Relaxed structures: bilayer Re3Se4Cl

The layers stand free in vacuum.

One layer alone (2 Cl, 6 Re and 8 Se atoms), relaxed in r2SCAN+rVV10:
16
Lattice="6.6084 0.0018 0 -6.1658 6.628 0 0 0 30.24" pbc="T T F"
Cl -4.775 6.237 15.234
Se 3.152 2.287 16.677
Se -2.052 5.544 17.278
Re 1.966 0.201 17.421
Se -0.117 1.641 17.627
Se 1.12 4.84 18.325
Re 4.132 1.037 18.625
Re 1.934 2.41 18.885
Re -3.268 5.544 19.484
Re 0.7 0.289 19.745
Se -2.454 3.115 20.045
Se -1.216 6.313 20.743
Re 2.866 1.126 20.948
Se 0.717 2.41 21.091
Se -4.486 5.667 21.693
Cl 3.441 1.718 23.135
